Relaxed structures: CsAcSe2

Biaxial strain was applied to CsAcSe2 in the (11-20) plane. Positive strain is tensile. Indices refer to the conventional cell of the ordered crystal (P63/mmc). The atoms and the rest of the lattice relaxed, so that the only stress is the imposed one.

CsAcSe2 (P63/mmc), relaxed in optB86b-vdW (VASP):
{"group": "P6_3/mmc", "cell": {"a": 4.579, "c": 16.674}, "sites": [["Ac", "2a", 0, 0, 0], ["Cs", "2c", "1/3", "2/3", 0.25], ["Se", "4f", "1/3", "2/3", 0.6]]}

CsAcSe2 (P63/mmc), relaxed in TPSS (VASP):
{"group": "P6_3/mmc", "cell": {"a": 4.63, "c": 16.866}, "sites": [["Ac", "2a", 0, 0, 0], ["Cs", "2c", "1/3", "2/3", 0.25], ["Se", "4f", "1/3", "2/3", 0.5983]]}

CsAcSe2 (P63/mmc), -0.8% biaxial strain in the (11-20) plane, relaxed in r2SCAN (our DFT code):
{"group": "Cmcm", "cell": {"a": 4.648, "b": 7.94, "c": 16.707}, "sites": [["Ac", "4a", 0, 0, 0], ["Cs", "4c", 0, 0.3306, 0.75], ["Se", "8f", 0, 0.3346, 0.0991]]}

CsAcSe2 (P63/mmc), -0.8% biaxial strain in the (11-20) plane, relaxed in PBEsol (our DFT code):
{"group": "Cmcm", "cell": {"a": 4.591, "b": 7.839, "c": 16.389}, "sites": [["Ac", "4a", 0, 0, 0], ["Cs", "4c", 0, 0.3304, 0.75], ["Se", "8f", 0, 0.3348, 0.0999]]}

CsAcSe2 (P63/mmc), -0.8% biaxial strain in the (11-20) plane, relaxed in optB86b-vdW (VASP):
{"group": "Cmcm", "cell": {"a": 4.609, "b": 7.868, "c": 16.54}, "sites": [["Ac", "4a", 0, 0, 0], ["Cs", "4c", 0, 0.3301, 0.75], ["Se", "8f", 0, 0.3349, 0.1004]]}

CsAcSe2 (P63/mmc), -0.8% biaxial strain in the (11-20) plane, relaxed in TPSS (VASP):
{"group": "Cmcm", "cell": {"a": 4.656, "b": 7.955, "c": 16.731}, "sites": [["Ac", "4a", 0, 0, 0], ["Cs", "4c", 0, 0.3308, 0.75], ["Se", "8f", 0, 0.3347, 0.0987]]}

CsAcSe2 (P63/mmc), +0.8% biaxial strain in the (11-20) plane, relaxed in r2SCAN (our DFT code):
{"group": "Cmcm", "cell": {"a": 4.596, "b": 8.068, "c": 16.976}, "sites": [["Ac", "4a", 0, 0, 0], ["Cs", "4c", 0, 0.3357, 0.25], ["Se", "8f", 0, 0.3321, 0.5982]]}

CsAcSe2 (P63/mmc), +0.8% biaxial strain in the (11-20) plane, relaxed in PBEsol (our DFT code):
{"group": "Cmcm", "cell": {"a": 4.536, "b": 7.966, "c": 16.654}, "sites": [["Ac", "4a", 0, 0, 0], ["Cs", "4c", 0, 0.3359, 0.25], ["Se", "8f", 0, 0.3319, 0.599]]}

CsAcSe2 (P63/mmc), +0.8% biaxial strain in the (11-20) plane, relaxed in optB86b-vdW (VASP):
{"group": "Cmcm", "cell": {"a": 4.552, "b": 7.995, "c": 16.807}, "sites": [["Ac", "4a", 0, 0, 0], ["Cs", "4c", 0, 0.3362, 0.25], ["Se", "8f", 0, 0.3319, 0.5996]]}

CsAcSe2 (P63/mmc), +0.8% biaxial strain in the (11-20) plane, relaxed in TPSS (VASP):
{"group": "Cmcm", "cell": {"a": 4.606, "b": 8.083, "c": 17.001}, "sites": [["Ac", "4a", 0, 0, 0], ["Cs", "4c", 0, 0.3356, 0.25], ["Se", "8f", 0, 0.3321, 0.5978]]}

CsAcSe2 (P63/mmc), +1.6% biaxial strain in the (11-20) plane, relaxed in r2SCAN (our DFT code):
{"group": "Cmcm", "cell": {"a": 4.573, "b": 8.132, "c": 17.111}, "sites": [["Ac", "4a", 0, 0, 0], ["Cs", "4c", 0, 0.3377, 0.25], ["Se", "8f", 0, 0.3311, 0.5977]]}

CsAcSe2 (P63/mmc), +1.6% biaxial strain in the (11-20) plane, relaxed in PBEsol (our DFT code):
{"group": "Cmcm", "cell": {"a": 4.512, "b": 8.029, "c": 16.786}, "sites": [["Ac", "4a", 0, 0, 0], ["Cs", "4c", 0, 0.338, 0.25], ["Se", "8f", 0, 0.3307, 0.5985]]}

CsAcSe2 (P63/mmc), +1.6% biaxial strain in the (11-20) plane, relaxed in optB86b-vdW (VASP):
{"group": "Cmcm", "cell": {"a": 4.526, "b": 8.058, "c": 16.94}, "sites": [["Ac", "4a", 0, 0, 0], ["Cs", "4c", 0, 0.3387, 0.25], ["Se", "8f", 0, 0.3307, 0.5991]]}

CsAcSe2 (P63/mmc), +1.6% biaxial strain in the (11-20) plane, relaxed in TPSS (VASP):
{"group": "Cmcm", "cell": {"a": 4.583, "b": 8.148, "c": 17.136}, "sites": [["Ac", "4a", 0, 0, 0], ["Cs", "4c", 0, 0.3375, 0.25], ["Se", "8f", 0, 0.331, 0.5973]]}

CsAcSe2 (P63/mmc), +1.6% biaxial strain in the (11-20) plane, other dimensions held, relaxed in r2SCAN (our DFT code):
{"group": "Cmcm", "cell": {"a": 4.621, "b": 8.132, "c": 17.111}, "sites": [["Ac", "4a", 0, 0, 0], ["Cs", "4c", 0, 0.3358, 0.25], ["Se", "8f", 0, 0.332, 0.5972]]}

CsAcSe2 (P63/mmc), +1.6% biaxial strain in the (11-20) plane, other dimensions held, relaxed in PBEsol (our DFT code):
{"group": "Cmcm", "cell": {"a": 4.562, "b": 8.029, "c": 16.786}, "sites": [["Ac", "4a", 0, 0, 0], ["Cs", "4c", 0, 0.3359, 0.25], ["Se", "8f", 0, 0.3318, 0.5979]]}

CsAcSe2 (P63/mmc), +1.6% biaxial strain in the (11-20) plane, other dimensions held, relaxed in optB86b-vdW (VASP):
{"group": "Cmcm", "cell": {"a": 4.579, "b": 8.058, "c": 16.94}, "sites": [["Ac", "4a", 0, 0, 0], ["Cs", "4c", 0, 0.3363, 0.25], ["Se", "8f", 0, 0.3318, 0.5986]]}

CsAcSe2 (P63/mmc), +1.6% biaxial strain in the (11-20) plane, other dimensions held, relaxed in TPSS (VASP):
{"group": "Cmcm", "cell": {"a": 4.63, "b": 8.148, "c": 17.136}, "sites": [["Ac", "4a", 0, 0, 0], ["Cs", "4c", 0, 0.3358, 0.25], ["Se", "8f", 0, 0.3319, 0.5968]]}
